Relaxed structures from a DFT study of cyclo[CCCH2CH2CCHCH2CH] adsorbed on Ru(0001)

They can include metastable forms and reference structures, such as a clean host or a free molecule. Learned potentials proposed many of the starting structures, and made any amorphous part.

A slab (C8H8Ru64), relaxed in rev-vdW-DF2 with the first 32 atoms held:
80
Lattice="10.8425 0 0 -5.4212 9.3898 0 0 0 22.5" pbc="T T F"
Ru 0 1.565 6
Ru 2.711 1.565 6
Ru 5.421 1.565 6
Ru 8.132 1.565 6
Ru -1.355 3.912 6
Ru 1.355 3.912 6
Ru 4.066 3.912 6
Ru 6.777 3.912 6
Ru -2.711 6.26 6
Ru 0 6.26 6
Ru 2.711 6.26 6
Ru 5.421 6.26 6
Ru -4.066 8.607 6
Ru -1.355 8.607 6
Ru 1.355 8.607 6
Ru 4.066 8.607 6
Ru 1.355 0.783 8.138
Ru 4.066 0.783 8.138
Ru 6.777 0.783 8.138
Ru 9.487 0.783 8.138
Ru 0 3.13 8.138
Ru 2.711 3.13 8.138
Ru 5.421 3.13 8.138
Ru 8.132 3.13 8.138
Ru -1.355 5.477 8.138
Ru 1.355 5.477 8.138
Ru 4.066 5.477 8.138
Ru 6.777 5.477 8.138
Ru -2.711 7.825 8.138
Ru 0 7.825 8.138
Ru 2.711 7.825 8.138
Ru 5.421 7.825 8.138
Ru -1.331 3.912 10.224
Ru 6.755 3.919 10.239
Ru 0 1.56 10.277
Ru 2.719 1.564 10.268
Ru 5.42 1.573 10.268
Ru 8.144 1.559 10.27
Ru 1.364 3.919 10.281
Ru 4.074 3.905 10.251
Ru -2.696 6.245 10.265
Ru 0.011 6.259 10.263
Ru 2.715 6.269 10.278
Ru 5.424 6.259 10.26
Ru -4.06 8.601 10.275
Ru -1.344 8.601 10.266
Ru 1.369 8.597 10.281
Ru 4.074 8.605 10.252
Ru 6.744 0.723 12.331
Ru 1.378 0.77 12.338
Ru 4.056 0.77 12.329
Ru 2.73 3.13 12.333
Ru 1.403 5.501 12.331
Ru 4.053 5.485 12.323
Ru -2.696 7.828 12.328
Ru 0 7.821 12.327
Ru 2.743 7.835 12.332
Ru 5.426 7.845 12.322
Ru 9.496 0.828 12.419
Ru 0.128 3.091 12.412
Ru 5.454 3.099 12.407
Ru 8.074 3.098 12.38
Ru -1.357 5.489 12.383
Ru 6.77 5.498 12.378
C -1.224 3.751 13.804
C 9.282 2.357 13.941
C 6.751 3.268 14.025
C 6.814 4.699 14.401
C -1.471 4.984 14.506
H 6.674 1.174 14.623
H 5.881 5.057 14.875
C 7.075 2.139 15.019
H -0.613 5.427 15.025
C -2.812 5.21 15.183
C 8.6 1.954 15.251
H -2.934 6.29 15.366
H 8.814 0.91 15.521
H 6.545 2.303 15.977
H 8.962 2.595 16.072
H 8.042 4.73 16.189
